Relaxed structures: Fm-3m K2PtCl6(100) on P42/mnm SnO2(100)

2 cells of K2PtCl6(100) on 6 of SnO2(100), with [010] along [010]; the film is strained by −0.5% and −1.6% in the plane and +1.2% along its normal. The learned potential PET-MAD placed the film on the substrate, for up to three pairs of terminations. DFT then relaxed up to 6 Å on each side of the interface, with the rest of the substrate held and the rest of the film rigid, and the same atoms of each slab alone.

The interface (48 Cl, 16 K, 96 O, 8 Pt and 48 Sn atoms), relaxed in r2SCAN+rVV10:
216
Lattice="0 9.5039 0 -9.6145 0 0 0 0 53.76" pbc="T T F"
O -6.41 1.725 6.695
O -3.206 1.725 6.695
O -0.001 1.725 6.695
O -6.41 6.477 6.695
O -3.206 6.477 6.695
O -0.001 6.477 6.695
Sn -8.013 2.321 7.729
Sn -4.808 2.321 7.729
Sn -1.603 2.321 7.729
Sn -8.013 7.073 7.729
Sn -4.808 7.073 7.729
Sn -1.603 7.073 7.729
O -6.41 3.425 8.589
O -3.205 3.425 8.589
O 0 3.425 8.589
O -6.41 8.177 8.589
O -3.205 8.177 8.589
O 0 8.177 8.589
O -8.013 0.973 9.246
O -4.809 0.973 9.246
O -1.604 0.973 9.246
O -8.013 5.725 9.246
O -4.809 5.725 9.246
O -1.604 5.725 9.246
Sn -6.411 0.005 10.131
Sn -3.206 0.005 10.131
Sn -0.001 0.005 10.131
Sn -6.411 4.757 10.131
Sn -3.206 4.757 10.131
Sn -0.001 4.757 10.131
O -8.013 3.822 11.039
O -4.809 3.822 11.039
O -1.604 3.822 11.039
O -8.013 8.574 11.039
O -4.809 8.574 11.039
O -1.604 8.574 11.039
O -6.41 1.451 11.59
O -3.205 1.451 11.59
O 0 1.451 11.59
O -6.41 6.203 11.59
O -3.205 6.203 11.59
O 0 6.203 11.59
Sn -8.012 2.376 12.503
Sn -4.807 2.376 12.503
Sn -1.602 2.376 12.503
Sn -8.012 7.128 12.503
Sn -4.807 7.128 12.503
Sn -1.602 7.128 12.503
O -6.41 3.3 13.427
O -3.205 3.3 13.427
O 0 3.3 13.427
O -6.41 8.052 13.427
O -3.205 8.052 13.427
O 0 8.052 13.427
O -8.012 0.923 13.956
O -4.807 0.923 13.956
O -1.602 0.923 13.956
O -8.012 5.676 13.956
O -4.807 5.676 13.956
O -1.602 5.676 13.956
Sn -6.41 0 14.879
Sn -3.205 0 14.879
Sn 0 0 14.879
Sn -6.41 4.752 14.879
Sn -3.205 4.752 14.879
Sn 0 4.752 14.879
O -8.012 3.828 15.803
O -4.807 3.828 15.803
O -1.602 3.828 15.803
O -8.012 8.58 15.803
O -4.807 8.58 15.803
O -1.602 8.58 15.803
O -6.41 1.452 16.331
O -3.205 1.452 16.331
O 0 1.452 16.331
O -6.41 6.204 16.331
O -3.205 6.204 16.331
O 0 6.204 16.331
Sn -8.012 2.376 17.255
Sn -4.807 2.376 17.255
Sn -1.602 2.376 17.255
Sn -8.012 7.128 17.255
Sn -4.807 7.128 17.255
Sn -1.602 7.128 17.255
O -6.41 3.3 18.179
O -3.205 3.3 18.179
O 0 3.3 18.179
O -6.41 8.052 18.179
O -3.205 8.052 18.179
O 0 8.052 18.179
O -8.012 0.923 18.707
O -4.807 0.923 18.707
O -1.602 0.923 18.707
O -8.012 5.676 18.707
O -4.807 5.676 18.707
O -1.602 5.676 18.707
Sn -6.41 0 19.631
Sn -3.205 0 19.631
Sn 0 0 19.631
Sn -6.41 4.752 19.631
Sn -3.205 4.752 19.631
Sn 0 4.752 19.631
O -8.01 3.819 20.538
O -4.81 3.815 20.541
O -1.602 3.824 20.537
O -8.01 8.575 20.54
O -4.807 8.58 20.549
O -1.606 8.57 20.536
O -9.611 1.433 21.106
O -6.409 1.435 21.105
O -3.21 1.443 21.093
O -6.404 6.204 21.099
O -3.212 6.191 21.11
O -0.001 6.191 21.097
Sn -8.006 2.377 22.003
Sn -4.807 2.368 22.019
Sn -1.608 2.39 21.997
Sn -8.006 7.141 22.008
Sn -1.606 7.123 21.999
Sn -4.814 7.153 22.024
O -0.012 8.118 22.85
O -9.605 3.349 22.873
O -6.409 3.353 22.887
O -3.214 3.373 22.866
O -6.415 8.124 22.92
O -3.194 8.102 22.903
O -1.626 1.036 23.503
O -8.022 5.79 23.521
O -7.997 1.078 23.593
O -4.811 1.06 23.598
O -4.807 5.806 23.555
O -1.591 5.834 23.597
Sn -0.007 9.485 24.324
Sn -6.416 4.709 24.379
Sn -3.191 4.702 24.399
Sn 0 4.668 24.412
Sn -3.21 9.438 24.426
Sn -6.422 9.437 24.508
O -1.607 3.902 25.31
O -4.809 4.079 25.411
O -8.091 8.712 25.363
O -4.791 8.762 25.434
O -7.999 4.132 25.452
O -1.563 8.928 25.465
Cl -6.892 1.591 27.257
Cl -2.303 6.212 27.4
K -9.541 8.461 27.752
K -4.595 3.773 27.976
Cl -9.334 1.442 29.587
Pt -7.007 1.395 29.638
Cl -7.023 8.578 29.557
Cl -9.519 6.133 29.75
Cl -4.687 1.343 29.807
Cl -7.009 3.719 29.834
Cl -2.21 3.842 29.824
Pt -2.233 6.168 29.766
Cl -2.224 8.493 29.818
Cl -4.555 6.194 29.872
Cl -7.106 1.29 31.95
K -9.423 3.772 32.15
Cl -2.176 6.162 32.08
K -4.626 3.782 32.244
K -9.447 8.524 32.176
K -4.626 8.535 32.18
Cl -2.206 1.417 32.308
Cl -7.039 6.187 32.307
Cl -9.511 1.329 34.636
Pt -2.221 1.419 34.631
Cl -4.546 1.5 34.633
Cl -2.135 3.74 34.632
Cl -7.108 3.848 34.633
Cl -4.703 6.081 34.636
Pt -7.028 6.171 34.631
Cl -9.353 6.252 34.633
Cl -6.943 8.492 34.632
Cl -2.3 8.6 34.633
Cl -2.222 1.419 36.959
Cl -7.029 6.17 36.959
K -9.435 3.794 37.076
K -4.628 3.792 37.082
K -9.436 8.544 37.082
K -4.628 8.546 37.076
Cl -7.027 1.417 37.193
Cl -2.22 6.169 37.193
Cl -4.703 1.329 39.526
Pt -7.028 1.419 39.521
Cl -9.353 1.5 39.523
Cl -6.943 3.74 39.522
Cl -2.3 3.848 39.523
Cl -9.511 6.081 39.526
Pt -2.221 6.171 39.521
Cl -4.546 6.252 39.523
Cl -2.135 8.492 39.522
Cl -7.108 8.6 39.523
Cl -7.033 1.418 41.853
K -9.439 3.791 41.938
Cl -2.226 6.17 41.853
K -4.632 8.543 41.938
K -4.631 3.793 41.999
K -9.438 8.545 41.999
Cl -2.217 1.419 42.138
Cl -7.024 6.171 42.138
Cl -9.503 1.355 44.438
Cl -4.549 1.476 44.436
Cl -2.183 3.748 44.429
Cl -7.068 3.84 44.421
Cl -4.696 6.107 44.438
Cl -9.357 6.228 44.436
Cl -6.991 8.5 44.429
Cl -2.26 8.592 44.421
Pt -2.219 1.417 44.464
Pt -7.026 6.169 44.464
K -9.43 3.795 46.379
K -4.622 8.547 46.379
Cl -2.221 1.417 46.818
Cl -7.029 6.168 46.818

The strained slab of Fm-3m K2PtCl6(100) alone (48 Cl, 16 K and 8 Pt atoms), relaxed in r2SCAN+rVV10:
72
Lattice="0 9.5039 0 -9.6145 0 0 0 0 33.6" pbc="T T F"
Cl -7.06 1.458 7.082
Cl -2.258 6.21 7.082
K -4.663 3.838 7.521
K -9.47 8.588 7.519
Pt -7.041 1.436 9.425
Cl -4.715 1.397 9.442
Cl -2.262 3.861 9.445
Cl -9.521 6.147 9.438
Pt -2.234 6.188 9.425
Cl -7.068 8.614 9.444
Cl -9.367 1.477 9.481
Cl -7.015 3.763 9.491
Cl -4.56 6.229 9.486
Cl -2.207 8.514 9.491
Cl -7.023 1.416 11.751
Cl -2.212 6.168 11.752
K -9.437 3.81 11.87
K -4.631 3.806 11.929
K -9.44 8.558 11.929
K -4.631 8.562 11.874
Cl -2.227 1.44 12.027
Cl -7.035 6.192 12.027
Cl -9.515 1.348 14.357
Pt -2.225 1.437 14.352
Cl -4.55 1.519 14.354
Cl -2.139 3.759 14.353
Cl -7.112 3.867 14.354
Cl -4.707 6.1 14.357
Pt -7.032 6.189 14.352
Cl -9.357 6.271 14.354
Cl -6.947 8.511 14.353
Cl -2.304 8.619 14.354
Cl -2.226 1.437 16.68
Cl -7.033 6.189 16.68
K -9.439 3.813 16.797
K -4.633 3.811 16.803
K -9.44 8.562 16.803
K -4.632 8.565 16.797
Cl -7.031 1.435 16.914
Cl -2.224 6.187 16.914
Cl -4.707 1.348 19.247
Pt -7.032 1.437 19.242
Cl -9.357 1.519 19.244
Cl -6.947 3.759 19.243
Cl -2.304 3.867 19.244
Cl -9.515 6.1 19.247
Pt -2.225 6.189 19.242
Cl -4.55 6.271 19.244
Cl -2.139 8.511 19.243
Cl -7.112 8.619 19.244
Cl -7.037 1.437 21.574
Cl -2.23 6.189 21.574
K -9.443 3.809 21.659
K -4.635 3.811 21.72
K -9.442 8.563 21.72
K -4.636 8.561 21.659
Cl -2.221 1.438 21.86
Cl -7.029 6.19 21.86
Cl -7.072 3.858 24.142
Cl -2.264 8.61 24.142
Cl -9.507 1.373 24.159
Pt -2.223 1.436 24.186
Cl -4.553 1.494 24.157
Cl -2.188 3.767 24.15
Cl -4.7 6.125 24.159
Cl -9.361 6.246 24.157
Pt -7.03 6.188 24.186
Cl -6.995 8.519 24.15
K -9.434 3.813 26.1
K -4.627 8.565 26.1
Cl -2.225 1.435 26.539
Cl -7.033 6.187 26.539
